Relaxed structures: Ibam Ba2ZnSb2(110) on I4/mcm TlSe(100)

2 cells of Ba2ZnSb2(110) on 2 of TlSe(100), with [001] along [001]; the film is strained by +1.2% and +1.0% in the plane and −0.6% along its normal. The learned potential PET-MAD placed the film on the substrate, for up to three pairs of terminations. DFT then relaxed up to 6 Å on each side of the interface, with the rest of the substrate held and the rest of the film rigid, and the same atoms of each slab alone.

The interface (32 Ba, 32 Sb, 48 Se, 48 Tl and 16 Zn atoms), relaxed in r2SCAN+rVV10:
176
Lattice="7.039 0 0 0 16.0851 0 0 0 64" pbc="T T F"
Se 7.036 1.507 7.67
Se 3.513 6.55 7.658
Se 7.036 9.55 7.67
Se 3.513 14.592 7.658
Tl 1.759 0.009 8.961
Tl 5.276 -0.001 8.955
Tl 5.276 8.042 8.955
Tl 1.759 8.052 8.961
Tl 1.752 4.028 9.209
Tl 5.27 4.016 9.207
Tl 1.752 12.071 9.209
Tl 5.27 12.059 9.207
Se 3.52 1.444 10.465
Se 7.037 6.605 10.461
Se 3.52 9.487 10.465
Se 7.037 14.647 10.461
Se 0 2.584 11.662
Se 3.52 5.459 11.663
Se 0 10.627 11.662
Se 3.52 13.501 11.663
Tl 1.76 0 13.106
Tl 5.279 0 13.106
Tl 1.76 4.021 13.106
Tl 5.279 4.021 13.106
Tl 1.76 8.043 13.106
Tl 5.279 8.043 13.106
Tl 1.76 12.064 13.106
Tl 5.279 12.064 13.106
Se 3.519 2.576 14.552
Se 0 5.467 14.552
Se 3.519 10.618 14.552
Se 0 13.509 14.552
Se 0 1.446 15.682
Se 3.519 6.597 15.682
Se 0 9.488 15.682
Se 3.519 14.639 15.682
Tl 1.76 0 17.127
Tl 5.279 0 17.127
Tl 1.76 4.021 17.127
Tl 5.279 4.021 17.127
Tl 1.76 8.043 17.127
Tl 5.279 8.043 17.127
Tl 1.76 12.064 17.127
Tl 5.279 12.064 17.127
Se 3.519 1.446 18.573
Se 0 6.597 18.573
Se 3.519 9.488 18.573
Se 0 14.639 18.573
Se 0 2.576 19.703
Se 3.519 5.467 19.703
Se 0 10.618 19.703
Se 3.519 13.509 19.703
Tl 1.76 0 21.148
Tl 5.279 0 21.148
Tl 1.76 4.021 21.148
Tl 5.279 4.021 21.148
Tl 1.76 8.043 21.148
Tl 5.279 8.043 21.148
Tl 1.76 12.064 21.148
Tl 5.279 12.064 21.148
Se 3.519 2.576 22.594
Se 0 5.467 22.594
Se 3.519 10.618 22.594
Se 0 13.509 22.594
Se 0 1.446 23.724
Se 3.519 6.597 23.724
Se 0 9.488 23.724
Se 3.519 14.639 23.724
Tl 1.76 0 25.17
Tl 5.279 0 25.17
Tl 1.76 4.021 25.17
Tl 5.279 4.021 25.17
Tl 1.76 8.043 25.17
Tl 5.279 8.043 25.17
Tl 1.76 12.064 25.17
Tl 5.279 12.064 25.17
Se 3.491 1.516 26.537
Se 3.548 9.559 26.537
Se 0.005 6.654 26.675
Se 7.034 14.697 26.675
Se 3.326 5.119 27.809
Se 3.709 13.166 27.808
Se 6.33 2.575 28.604
Se 0.699 10.616 28.593
Tl 2.598 7.696 28.8
Tl 4.428 15.743 28.805
Tl 1.278 0.437 28.979
Tl 5.75 8.48 28.978
Tl 1.131 4.355 29.069
Tl 5.905 12.402 29.063
Se 2.766 2.892 30.917
Se 0.464 6.305 30.881
Se 4.274 10.938 30.916
Se 6.576 14.346 30.879
Tl 4.636 5.832 31.301
Tl 2.403 13.88 31.308
Ba 5.453 1.329 31.695
Ba 1.581 9.38 31.686
Sb 5.173 9.213 32.648
Sb 1.863 1.171 32.651
Ba 1.735 4.749 33.433
Ba 5.304 12.79 33.433
Sb 5.291 4.057 34.068
Sb 1.747 12.1 34.068
Zn 3.601 1.997 34.623
Zn 0.039 2.063 34.641
Zn 3.436 10.039 34.621
Zn 6.999 10.104 34.639
Sb 1.649 7.964 35.164
Sb 5.39 16.006 35.165
Ba 5.212 7.321 35.658
Ba 1.828 15.363 35.658
Sb 5.236 10.749 36.649
Sb 1.803 2.706 36.651
Ba 5.279 2.756 37.383
Ba 1.76 10.799 37.383
Ba 1.761 5.918 38.216
Ba 5.281 13.961 38.216
Sb 5.281 6.017 38.96
Sb 1.762 14.059 38.96
Ba 1.759 1.409 40
Ba 5.279 9.451 40
Sb 5.279 0.695 40.382
Sb 1.759 8.737 40.382
Zn 3.538 6.704 40.991
Zn 7.022 6.703 40.994
Zn 0.018 14.747 40.991
Zn 3.503 14.745 40.994
Sb 1.763 4.675 41.601
Sb 5.282 12.717 41.601
Ba 5.282 3.958 41.991
Ba 1.763 12 41.991
Sb 5.278 7.393 43.028
Sb 1.759 15.435 43.028
Ba 1.76 7.496 43.768
Ba 5.279 15.538 43.768
Ba 1.761 2.616 44.601
Ba 5.281 10.658 44.601
Sb 5.281 2.714 45.345
Sb 1.762 10.757 45.345
Ba 5.279 6.149 46.385
Ba 1.759 14.191 46.385
Sb 1.759 5.434 46.767
Sb 5.279 13.477 46.767
Zn 3.538 3.402 47.376
Zn 7.022 3.4 47.379
Zn 0.018 11.444 47.376
Zn 3.503 11.443 47.379
Sb 1.763 1.372 47.986
Sb 5.282 9.415 47.986
Ba 5.282 0.655 48.376
Ba 1.763 8.698 48.376
Sb 5.278 4.09 49.413
Sb 1.759 12.133 49.413
Ba 1.76 4.193 50.153
Ba 5.279 12.236 50.153
Ba 5.281 7.355 50.986
Ba 1.761 15.398 50.986
Sb 1.764 7.434 51.69
Sb 5.283 15.477 51.69
Ba 5.279 2.89 52.838
Ba 1.759 10.933 52.838
Sb 1.762 2.175 53.178
Sb 5.281 10.218 53.178
Zn 3.586 0.11 53.693
Zn 6.974 0.113 53.695
Zn 0.067 8.152 53.693
Zn 3.455 8.156 53.695
Sb 5.281 6.133 54.329
Sb 1.762 14.175 54.329
Ba 1.762 5.453 54.647
Ba 5.282 13.495 54.647
Sb 5.282 0.748 55.769
Sb 1.762 8.791 55.769
Ba 1.76 0.763 56.318
Ba 5.279 8.806 56.318

The strained slab of Ibam Ba2ZnSb2(110) alone (32 Ba, 32 Sb and 16 Zn atoms), relaxed in r2SCAN+rVV10:
80
Lattice="7.039 0 0 0 16.0851 0 0 0 38.4" pbc="T T F"
Ba 5.288 1.288 7.073
Ba 1.767 9.33 7.073
Sb 1.77 1.305 7.616
Sb 5.287 9.348 7.616
Ba 1.769 4.602 8.743
Ba 5.286 12.645 8.743
Sb 5.289 3.976 9.063
Sb 1.768 12.018 9.064
Zn 0.057 1.94 9.678
Zn 3.482 1.94 9.678
Zn 3.574 9.981 9.678
Zn 7 9.982 9.679
Sb 1.768 7.891 10.193
Sb 5.289 15.933 10.193
Ba 5.288 7.238 10.52
Ba 1.77 15.28 10.519
Sb 1.769 2.654 11.704
Sb 5.287 10.697 11.704
Ba 5.289 2.728 12.399
Ba 1.769 10.771 12.399
Ba 1.771 5.891 13.231
Ba 5.29 13.933 13.231
Sb 5.291 5.989 13.975
Sb 1.772 14.032 13.975
Ba 1.769 1.381 15.015
Ba 5.288 9.424 15.015
Sb 5.289 0.667 15.398
Sb 1.769 8.71 15.398
Zn 3.548 6.677 16.007
Zn 7.032 6.675 16.009
Zn 0.028 14.72 16.007
Zn 3.513 14.718 16.009
Sb 1.772 4.647 16.616
Sb 5.292 12.69 16.616
Ba 5.292 3.93 17.006
Ba 1.773 11.973 17.006
Sb 5.288 7.365 18.043
Sb 1.769 15.408 18.043
Ba 1.769 7.468 18.784
Ba 5.289 15.511 18.784
Ba 1.771 2.588 19.616
Ba 5.29 10.631 19.616
Sb 5.291 2.686 20.36
Sb 1.772 10.729 20.36
Ba 5.288 6.121 21.4
Ba 1.769 14.163 21.4
Sb 1.769 5.407 21.782
Sb 5.289 13.45 21.782
Zn 3.548 3.374 22.392
Zn 7.032 3.373 22.394
Zn 0.028 11.417 22.392
Zn 3.513 11.415 22.394
Sb 1.772 1.344 23.001
Sb 5.292 9.387 23.001
Ba 5.292 0.627 23.391
Ba 1.773 8.67 23.391
Sb 5.288 4.062 24.428
Sb 1.769 12.105 24.428
Ba 1.769 4.165 25.169
Ba 5.289 12.208 25.169
Ba 5.29 7.328 26.001
Ba 1.771 15.37 26.001
Sb 1.774 7.407 26.706
Sb 5.293 15.45 26.706
Ba 5.288 2.863 27.854
Ba 1.769 10.905 27.854
Sb 1.772 2.147 28.193
Sb 5.291 10.19 28.193
Zn 3.596 0.082 28.708
Zn 6.984 0.086 28.71
Zn 0.077 8.125 28.708
Zn 3.464 8.128 28.71
Sb 5.291 6.105 29.344
Sb 1.772 14.148 29.344
Ba 1.772 5.425 29.663
Ba 5.292 13.468 29.663
Sb 5.292 0.721 30.785
Sb 1.772 8.763 30.785
Ba 1.77 0.736 31.334
Ba 5.289 8.778 31.334
